Relaxed surfaces of ZnGaAgTe3 (I-42d)

Miller indices refer to the conventional cell with roughly a = 6.2 Å, c = 36.5 Å. A slab's termination, or an adsorbate's site, needn't be the most stable one. Unless it was free, the lattice is the bulk crystal's, which may come from another functional.

A (110) slab (12 Ag, 12 Ga, 36 Te and 12 Zn atoms), relaxed in r2SCAN+rVV10:
72
Lattice="8.8126 0 0 -4.4063 18.1891 0 0 0 25.6228" pbc="T T F"
Te 2.263 1.235 6.732
Te 2.041 13.632 6.656
Te 2.357 7.61 7.21
Te 6.523 7.73 7.164
Te -2.194 13.885 7.312
Te 6.638 1.457 7.354
Ga 0.038 12.653 7.81
Zn 0.186 0.36 7.914
Ag -0.016 6.483 7.942
Ag 4.206 12.65 7.937
Zn 4.296 0.286 7.959
Ga 4.491 6.433 7.98
Ag 2.198 14.801 9.134
Ag 2.152 2.472 9.174
Te 4.364 4.302 9.426
Zn -2.181 9.08 9.409
Zn 2.226 9.065 9.373
Te 0.033 10.576 9.351
Ga 6.636 2.936 9.515
Te 0.044 4.342 9.601
Ga -2.269 15.161 9.594
Te 4.36 16.614 9.61
Te 4.41 10.549 9.658
Te -0.013 16.538 9.697
Ag 4.376 6.058 11.57
Te 6.716 7.532 11.593
Te 2.095 7.6 11.592
Te 2.229 1.343 11.734
Te 6.579 1.412 11.681
Ga 0.03 5.962 11.703
Ag 0.025 12.065 11.68
Te -2.25 13.615 11.743
Te 2.299 13.62 11.702
Ga 4.424 12.067 11.81
Zn 0.028 18.065 11.842
Zn 4.367 18.109 11.807
Ga 2.221 2.972 13.813
Zn 2.164 9.014 13.816
Zn 6.637 8.971 13.781
Ag 6.635 2.97 13.942
Te 0.096 4.525 13.921
Te 4.359 4.52 13.88
Te 4.432 10.438 13.889
Te -0.031 10.507 13.942
Ga 2.234 15.056 13.92
Te 0.106 16.627 14.03
Te 4.298 16.695 14.031
Ag -2.233 15.153 14.053
Te 6.596 7.443 15.925
Te 2.207 1.455 15.965
Ga 4.34 6.066 16.029
Te 2.157 7.519 16.012
Te 2.247 13.437 16.022
Ga 0.027 12.03 16.108
Te -2.245 13.397 16.197
Zn 0.022 18.175 16.214
Te 6.642 1.481 16.272
Zn -4.384 18.16 16.25
Ag 4.355 11.567 16.449
Ag -0.005 5.706 16.489
Ga -2.118 15.527 17.642
Ag 2.003 3.555 17.686
Zn 6.499 9.381 17.663
Zn 2.389 9.455 17.709
Ag 2.187 15.578 17.681
Ga 6.648 3.558 17.813
Te 4.416 4.791 18.311
Te 0.029 10.552 18.269
Te 4.56 16.704 18.413
Te -0.087 16.825 18.459
Te 4.466 10.33 18.89
Te -0.162 4.537 18.966

A (105) slab (12 Ag, 12 Ga, 36 Te and 12 Zn atoms), relaxed in r2SCAN+rVV10 with the first 28 atoms held:
72
Lattice="6.2314 0 0 -3.1157 23.9486 0 0 0 28.3155" pbc="T T F"
Zn 0 1.654 11.483
Te -1.496 23.532 11.65
Ag 3.116 21.338 11.933
Te -1.504 19.109 12.075
Ag 3.116 16.88 12.217
Te -1.496 14.685 12.499
Zn 3.116 12.615 12.666
Te 4.589 10.449 12.944
Ga 3.116 8.272 13.049
Te 4.674 6.156 13.217
Ag 3.116 3.892 13.4
Te 4.758 1.712 13.666
Zn 0 23.576 13.849
Te 1.496 21.396 14.145
Ga 0 19.232 14.232
Te 1.504 17.082 14.441
Te 1.496 12.768 14.738
Ga 0 14.932 14.65
Zn 0 10.588 15.033
Te 1.642 8.503 15.217
Ag 0 6.324 15.482
Te 1.558 4.059 15.665
Ga 0 1.944 15.834
Te -1.642 23.715 15.938
Zn 3.116 21.549 16.216
Te -1.496 19.479 16.383
Ag 3.116 17.284 16.666
Te -1.504 15.055 16.807
Te -0.942 23.148 7.005
Te -1.448 18.735 7.707
Ag 0.129 0.51 7.911
Te 4.68 10.31 7.939
Ag -2.616 21.242 7.999
Te -1.455 14.491 8.136
Zn 3.55 16.718 8.663
Te 4.918 5.813 8.787
Ga 3.566 12.341 8.882
Ag 3.65 8.197 9.27
Ga -0.083 23.269 9.437
Te 4.534 1.547 9.476
Zn 3.47 3.959 9.747
Te 1.508 21.169 9.708
Ga -0.05 19.046 9.856
Te 1.427 16.831 10.064
Zn 0.048 14.605 10.322
Ag -0.433 10.296 10.45
Te 1.575 12.43 10.525
Te 1.499 8.234 10.946
Ga -0.038 6.097 11.04
Te 1.402 3.877 11.26
Te 4.667 10.75 17.147
Ag 2.902 12.971 17.108
Zn 3.124 8.611 17.413
Te 4.524 6.411 17.607
Ga 3.084 4.173 17.842
Te 4.627 2.042 17.953
Te 1.575 21.761 18.357
Ag -0.396 23.918 18.413
Zn 0.048 19.582 18.563
Ga 0.417 10.97 18.772
Te 1.398 17.357 18.814
Zn 0.435 6.508 19.027
Ga -0.094 15.14 19.056
Te 1.593 13.102 19.531
Ag 0.562 2.111 19.624
Te 1.607 8.814 19.579
Te 1.762 4.553 20.042
Ga -2.664 21.86 19.997
Zn 3.552 17.463 20.204
Te -1.469 19.699 20.74
Te -1.545 23.907 20.912
Te -1.718 15.269 21.012

A (106) slab (20 Ag, 20 Ga, 60 Te and 20 Zn atoms), relaxed in r2SCAN+rVV10:
120
Lattice="6.2314 0 0 0 52.1659 0 0 0 23.2832" pbc="T T F"
Te 4.392 47.652 6.724
Te 4.813 4.467 6.823
Te 4.464 8.655 6.782
Te 4.572 25.919 6.842
Te 4.963 43.501 6.928
Te 4.808 38.935 7.018
Te 4.769 51.905 6.973
Te 4.511 12.852 7.116
Te 4.725 34.268 7.264
Te 4.836 21.243 7.421
Te 4.695 30.06 7.412
Ag 3.603 2.151 7.52
Te 4.672 17.046 7.592
Zn 3.462 6.429 7.713
Ag 3.549 36.682 7.743
Ag 3.588 41.286 7.696
Ga 3.431 49.782 7.672
Zn 3.522 45.391 7.759
Ag 3.625 23.662 7.967
Ga 3.484 27.864 8.006
Zn 3.441 32.23 8.112
Ga 3.632 10.617 8.172
Ga 3.501 14.89 8.315
Zn 3.452 19.305 8.33
Ag 5.955 47.474 8.997
Te 1.397 2.086 9.131
Zn 6.027 4.214 9.085
Ag 5.803 8.616 9.203
Ga 6.054 38.87 9.235
Zn 6.057 43.149 9.248
Te 1.368 49.789 9.208
Ga 6.219 52.043 9.156
Te 1.38 6.383 9.295
Ag 5.74 25.773 9.33
Te 1.355 36.684 9.336
Te 1.414 41.025 9.337
Te 1.491 45.354 9.35
Ga 6.102 34.51 9.446
Te 1.49 10.659 9.637
Ag 5.839 12.796 9.559
Te 1.419 23.639 9.591
Te 1.489 27.868 9.644
Zn 6.191 30.067 9.612
Te 1.372 32.293 9.595
Ga 6.127 21.516 9.665
Zn 6.193 17.083 9.77
Te 1.372 19.261 9.82
Te 1.487 14.893 9.893
Zn 3.02 1.988 11.191
Te 4.51 4.191 11.316
Ag 3.151 49.779 11.333
Te 4.688 52.078 11.324
Ga 2.889 6.284 11.42
Zn 2.975 41.048 11.428
Ag 3.065 36.749 11.497
Te 4.656 39.002 11.507
Te 4.506 43.226 11.469
Ga 2.946 45.343 11.528
Te 4.597 47.454 11.458
Te 4.476 8.397 11.642
Te 4.636 34.48 11.642
Te 4.597 21.506 11.826
Ga 2.946 23.616 11.755
Te 4.506 25.733 11.815
Te 4.656 29.957 11.776
Ag 3.065 32.21 11.786
Ga 2.889 10.51 11.863
Zn 2.975 27.912 11.855
Te 4.51 12.603 11.967
Te 4.688 16.881 11.96
Ag 3.151 19.18 11.95
Zn 3.02 14.805 12.092
Te 1.487 1.9 13.39
Te 1.372 49.698 13.463
Zn 6.193 51.876 13.514
Te 1.49 6.135 13.646
Te 1.489 41.091 13.639
Ga 6.127 47.444 13.619
Ag 5.839 3.997 13.725
Te 1.372 36.667 13.689
Zn 6.191 38.892 13.671
Te 1.419 45.321 13.692
Ga 6.102 34.449 13.837
Te 1.491 23.605 13.933
Te 1.414 27.934 13.946
Te 1.355 32.276 13.947
Te 1.38 10.41 13.988
Zn 6.057 25.811 14.036
Ga 6.054 30.089 14.048
Ag 5.74 43.187 13.953
Ag 5.803 8.177 14.081
Ga 6.219 16.917 14.127
Te 1.368 19.17 14.075
Zn 6.027 12.579 14.198
Te 1.397 14.707 14.152
Ag 5.955 21.485 14.286
Ga 3.501 1.903 14.968
Zn 3.452 49.654 14.954
Ga 3.632 6.176 15.112
Zn 3.441 36.729 15.171
Ga 3.484 41.095 15.277
Ag 3.625 45.297 15.316
Zn 3.522 23.568 15.524
Ag 3.549 32.277 15.54
Zn 3.462 10.364 15.57
Ga 3.431 19.178 15.611
Ag 3.588 27.673 15.587
Te 4.672 51.913 15.691
Ag 3.603 14.642 15.763
Te 4.695 38.899 15.872
Te 4.836 47.716 15.862
Te 4.725 34.692 16.019
Te 4.511 3.941 16.168
Te 4.769 17.055 16.31
Te 4.808 30.025 16.265
Te 4.963 25.458 16.355
Te 4.572 43.04 16.441
Te 4.464 8.138 16.502
Te 4.813 12.326 16.46
Te 4.392 21.308 16.559

A (001) slab (8 Ag, 8 Ga, 24 Te and 8 Zn atoms), relaxed in r2SCAN+rVV10 with the first 28 atoms held:
48
Lattice="6.2314 0 0 0 12.4629 0 0 0 32.5891" pbc="T T F"
Te 1.504 1.558 11.747
Te 4.727 4.674 11.747
Te 1.504 7.789 11.747
Te 4.727 10.905 11.747
Ga 0 3.116 13.244
Ga 0 9.347 13.244
Ag 3.116 0 13.348
Ag 3.116 6.231 13.348
Te 4.736 1.642 14.831
Te 1.496 4.589 14.831
Te 4.736 7.874 14.831
Te 1.496 10.821 14.831
Zn 0 0 16.295
Zn 3.116 3.116 16.295
Zn 0 6.231 16.295
Zn 3.116 9.347 16.295
Te 1.642 1.496 17.758
Te 4.589 4.736 17.758
Te 1.642 7.727 17.758
Te 4.589 10.967 17.758
Ag 0 3.116 19.241
Ag 0 9.347 19.241
Ga 3.116 0 19.345
Ga 3.116 6.231 19.345
Te 4.674 1.504 20.842
Te 1.558 4.727 20.842
Te 4.674 7.735 20.842
Te 1.558 10.959 20.842
Zn 3.116 0 8.558
Te 4.959 1.597 8.569
Te 1.273 4.635 8.569
Zn 3.116 6.231 8.558
Te 4.959 7.828 8.569
Te 1.273 10.866 8.569
Ag 3.116 3.116 10.058
Ag 3.116 9.347 10.058
Ga 0 0 10.257
Ga 0 6.231 10.257
Ga 0 0 22.337
Ga 0 6.231 22.337
Ag 3.116 3.116 22.544
Ag 3.116 9.347 22.544
Zn 3.116 0 23.803
Zn 3.116 6.231 23.803
Te 1.253 1.611 24.01
Te 4.979 4.621 24.01
Te 1.253 7.842 24.01
Te 4.979 10.852 24.01
